Relaxed surfaces of Nb2InB (P63/mmc)

Miller indices refer to the conventional cell with roughly a = 3.2 Å, c = 14.6 Å. A slab's termination, or an adsorbate's site, needn't be the most stable one. Unless it was free, the lattice is the bulk crystal's, which may come from another functional.

A (10-10) slab with In10Nb10 beyond the crystal's formula (B12In22Nb34), relaxed in r2SCAN:
68
Lattice="3.2332 0 0 0 29.1965 0 0 0 29.7135" pbc="T T F"
Nb 1.618 8.335 8.071
In 0.002 5.99 8.438
In 1.609 11.266 8.411
In 1.617 25.451 8.679
In 0 3.428 10.089
Nb 0.001 8.776 10.131
Nb 3.231 13.377 10.23
In 3.233 18.31 10.272
Nb 0 23.216 10.339
Nb 0.001 27.744 10.259
Nb 1.617 0.998 11.005
Nb 1.617 6.055 10.995
Nb 1.616 15.794 11.079
Nb 1.617 20.804 11.15
In 1.617 11.05 11.288
In 1.617 25.496 11.488
B 0.001 7.319 11.874
B 3.233 14.608 12.037
B 0.001 29.058 12.021
B 0 21.96 12.146
In 1.617 3.596 12.792
Nb 1.617 8.517 12.862
Nb 1.616 13.395 13.006
In 1.616 18.282 12.98
Nb 1.617 27.912 13.06
Nb 1.617 23.135 13.152
Nb 0 6.06 13.737
Nb 0.001 1.191 13.816
In 0 10.935 13.95
Nb 0 15.846 13.886
Nb 0 20.69 13.978
In 0 25.541 14.166
B 1.617 7.3 14.721
B 1.617 0 14.857
B 1.616 14.598 14.857
B 1.617 21.897 14.992
In 0 3.656 15.547
Nb 0 8.507 15.735
Nb 0 13.351 15.827
In 0 18.262 15.764
Nb 0.001 28.006 15.898
Nb 0 23.136 15.976
Nb 1.617 6.061 16.562
Nb 1.617 1.284 16.654
In 1.616 10.915 16.733
Nb 1.616 15.801 16.707
Nb 1.617 20.679 16.851
In 1.617 25.601 16.922
B 0 7.237 17.568
B 0.001 0.138 17.693
B 3.233 14.589 17.676
B 0.001 21.877 17.84
In 1.617 3.7 18.225
In 1.617 18.146 18.425
Nb 1.617 8.393 18.563
Nb 1.616 13.402 18.635
Nb 1.617 23.141 18.719
Nb 1.617 28.198 18.708
Nb 0 5.98 19.374
In 3.233 10.887 19.442
Nb 0.001 1.452 19.455
Nb 3.231 15.82 19.484
Nb 0.001 20.421 19.583
In 0 25.768 19.625
In 1.617 3.746 21.035
In 1.609 17.93 21.303
In 0.002 23.207 21.275
Nb 1.618 20.861 21.643

A (10-10) slab with In8Nb2 beyond the crystal's formula (B12In20Nb26), relaxed in r2SCAN:
58
Lattice="6.4664 0 0 0 14.5983 0 0 0 27.8468" pbc="T T F"
In 0 13.407 9.105
In 3.233 13.354 9.109
In 0 3.6 9.328
In 3.233 3.632 9.324
Nb 0 8.252 9.46
In 1.591 10.854 10.06
In 4.876 10.854 10.06
Nb 1.619 1.208 10.222
Nb 4.847 1.208 10.222
Nb 1.58 6.035 10.243
Nb 4.887 6.035 10.243
B 3.233 7.265 11.016
B 0 0.009 11.138
B 3.233 14.585 11.124
B 0 7.165 11.245
Nb 1.626 8.479 11.979
Nb 4.841 8.479 11.979
In 1.606 3.636 12.095
In 4.86 3.636 12.095
Nb 1.61 13.396 12.072
Nb 4.856 13.396 12.072
In 0 10.936 12.931
In 3.233 10.936 12.876
Nb 0 1.265 13.028
Nb 3.233 1.268 13.003
Nb 3.233 6.05 13.007
Nb 0 6.044 13.054
B 1.617 0 13.923
B 4.85 0 13.923
B 1.617 7.299 13.923
B 4.85 7.299 13.923
Nb 0 8.548 14.84
Nb 3.233 8.554 14.792
Nb 0 13.331 14.843
Nb 3.233 13.333 14.819
In 3.233 3.662 14.915
In 0 3.663 14.971
Nb 1.623 1.202 15.774
Nb 4.843 1.202 15.774
In 1.627 10.962 15.752
In 4.839 10.962 15.752
Nb 1.607 6.119 15.868
Nb 4.859 6.119 15.868
B 3.233 7.433 16.602
B 0 0.014 16.723
B 3.233 14.589 16.709
B 0 7.333 16.831
Nb 1.654 8.563 17.604
Nb 4.813 8.563 17.604
Nb 1.614 13.391 17.625
Nb 4.852 13.391 17.625
In 1.642 3.744 17.787
In 4.824 3.744 17.787
Nb 3.233 6.346 18.386
In 0 10.966 18.522
In 3.233 10.998 18.519
In 0 1.244 18.738
In 3.233 1.191 18.742

A (10-10) slab with In4Nb4 beyond the crystal's formula (B6In10Nb16), relaxed in r2SCAN:
32
Lattice="3.2332 0 0 0 14.5983 0 0 0 27.8468" pbc="T T F"
In 0 10.949 7.546
In 0 3.65 9.297
Nb 0 8.477 9.32
Nb 0 13.42 9.32
Nb 1.617 1.158 10.139
Nb 1.617 6.141 10.139
In 1.617 10.949 10.232
B 0 7.305 11.139
B 0 14.592 11.139
In 1.617 3.65 12.033
Nb 1.617 8.544 12.065
Nb 1.617 13.354 12.065
Nb 0 1.235 12.956
Nb 0 6.064 12.956
In 0 10.949 13.015
B 1.617 0 13.923
B 1.617 7.299 13.923
In 0 3.65 14.831
Nb 0 8.534 14.891
Nb 0 13.364 14.891
Nb 1.617 1.244 15.782
Nb 1.617 6.055 15.782
In 1.617 10.949 15.813
B 0 0.006 16.708
B 0 7.293 16.708
In 1.617 3.65 17.615
Nb 1.617 8.457 17.708
Nb 1.617 13.44 17.708
Nb 0 1.178 18.527
Nb 0 6.121 18.527
In 0 10.949 18.55
In 0 3.65 20.301

A (10-10) slab with In6Nb4 beyond the crystal's formula (B12In18Nb28), relaxed in r2SCAN:
58
Lattice="3.2332 0 0 0 29.1965 0 0 0 27.8468" pbc="T T F"
In 1.619 10.799 7.796
In 3.233 18.126 9.188
Nb 0.002 13.101 9.34
In 3.232 3.753 9.407
Nb 0.001 8.595 9.508
Nb 1.617 15.547 10.068
Nb 1.616 20.6 10.195
In 3.231 25.648 10.226
Nb 1.616 6.243 10.341
Nb 1.614 1.36 10.448
In 1.616 10.871 10.613
B 3.232 22.031 10.724
B 3.231 29.133 10.964
B 0 14.421 11.094
B 0 7.387 11.347
Nb 1.616 23.17 11.805
In 1.616 18.106 11.85
Nb 1.615 27.983 12.023
In 1.617 3.776 12.138
Nb 1.617 13.29 12.15
Nb 1.616 8.55 12.353
Nb 0 20.647 12.653
Nb 0 1.236 12.945
Nb 0 15.765 12.872
In 3.232 25.565 13.07
Nb 0 6.121 13.175
In 0 10.943 13.302
B 1.617 21.91 13.649
B 1.617 0 13.923
B 1.617 14.598 13.923
B 1.616 7.287 14.197
In 0 18.254 14.545
Nb 0 23.076 14.672
In 0.001 3.632 14.776
Nb 0 27.96 14.901
Nb 0 13.432 14.974
Nb 0 8.549 15.194
Nb 1.617 20.646 15.493
Nb 1.617 15.906 15.697
In 1.617 25.42 15.709
Nb 1.618 1.214 15.824
Nb 1.617 6.026 16.042
In 1.617 11.09 15.997
B 0 21.81 16.5
B 0 14.775 16.752
B 0.002 0.063 16.883
B 0.001 7.166 17.123
In 1.617 18.325 17.234
Nb 1.619 27.837 17.399
Nb 1.617 22.954 17.506
In 0.003 3.548 17.621
Nb 1.618 8.597 17.652
Nb 1.617 13.65 17.779
Nb 3.232 20.601 18.339
In 0.001 25.444 18.44
Nb 3.232 16.095 18.507
In 0.001 11.07 18.659
In 1.615 18.397 20.051

A (10-10) slab with In6Nb8 beyond the crystal's formula (B12In18Nb32), relaxed in r2SCAN:
62
Lattice="3.2332 0 0 0 29.1965 0 0 0 27.8468" pbc="T T F"
In 0 10.94 7.56
In 0 3.65 9.338
Nb 0 8.471 9.338
Nb 0 13.418 9.323
In 0 18.246 9.291
Nb 0 23.037 9.345
Nb 0 28.061 9.362
In 1.617 25.549 9.989
Nb 1.617 1.156 10.142
Nb 1.617 15.754 10.141
Nb 1.617 20.741 10.129
Nb 1.617 6.142 10.155
In 1.617 10.943 10.243
B 0 14.591 11.14
B 0 21.884 11.149
B 0 0.018 11.166
B 0 7.299 11.158
In 1.617 18.252 12.028
Nb 1.617 23.14 12.033
In 1.617 3.645 12.085
Nb 1.617 8.536 12.083
Nb 1.617 13.353 12.067
Nb 1.617 27.961 12.05
In 0 25.546 12.898
Nb 0 1.238 12.972
Nb 0 6.054 12.971
In 0 10.949 13.02
Nb 0 15.833 12.956
Nb 0 20.669 12.958
B 1.617 0 13.923
B 1.617 7.281 13.941
B 1.617 14.598 13.923
B 1.617 21.915 13.906
In 0 18.247 14.827
In 0 3.65 14.948
Nb 0 8.527 14.889
Nb 0 13.364 14.891
Nb 0 23.142 14.876
Nb 0 27.959 14.874
Nb 1.617 1.235 15.797
Nb 1.617 6.057 15.814
In 1.617 10.945 15.819
Nb 1.617 15.844 15.78
Nb 1.617 20.661 15.764
In 1.617 25.551 15.762
B 0 7.312 16.698
B 0 14.605 16.707
B 0 21.897 16.689
B 0 29.178 16.681
In 1.617 18.253 17.603
Nb 1.617 8.456 17.718
Nb 1.617 13.443 17.706
Nb 1.617 23.055 17.692
Nb 1.617 28.041 17.705
In 1.617 3.648 17.858
Nb 0 1.136 18.485
Nb 0 6.16 18.501
Nb 0 15.779 18.524
Nb 0 20.726 18.509
In 0 25.547 18.509
In 0 10.951 18.556
In 0 18.256 20.286

A (10-10) slab with In4Nb8 beyond the crystal's formula (B6In10Nb20), relaxed in r2SCAN:
36
Lattice="3.2332 0 0 0 14.5983 0 0 0 26.9135" pbc="T T F"
In 1.617 3.668 7.527
Nb 1.617 8.442 7.5
In 0 10.93 8.135
Nb 0 6.15 8.306
Nb 1.617 13.716 8.263
Nb 0 1.253 8.494
B 1.617 7.288 9.31
Nb 0 8.538 10.192
In 0 3.7 10.271
Nb 0 13.256 10.311
Nb 1.617 1.105 10.877
Nb 1.617 6.088 11.142
In 1.617 10.892 11.059
B 0 0.041 12.091
B 0 7.342 12.07
In 1.617 3.59 12.99
Nb 1.617 8.559 13.035
Nb 1.617 13.367 12.987
Nb 0 1.231 13.927
Nb 0 6.039 13.879
In 0 11.008 13.924
B 1.617 7.256 14.844
B 1.617 14.557 14.822
Nb 0 8.51 15.772
In 0 3.707 15.855
Nb 0 13.493 16.037
Nb 1.617 1.342 16.603
In 1.617 10.899 16.643
Nb 1.617 6.06 16.721
B 0 7.311 17.603
Nb 1.617 13.346 18.42
Nb 1.617 8.448 18.607
Nb 0 0.882 18.65
In 1.617 3.668 18.778
Nb 0 6.156 19.413
In 0 10.93 19.386
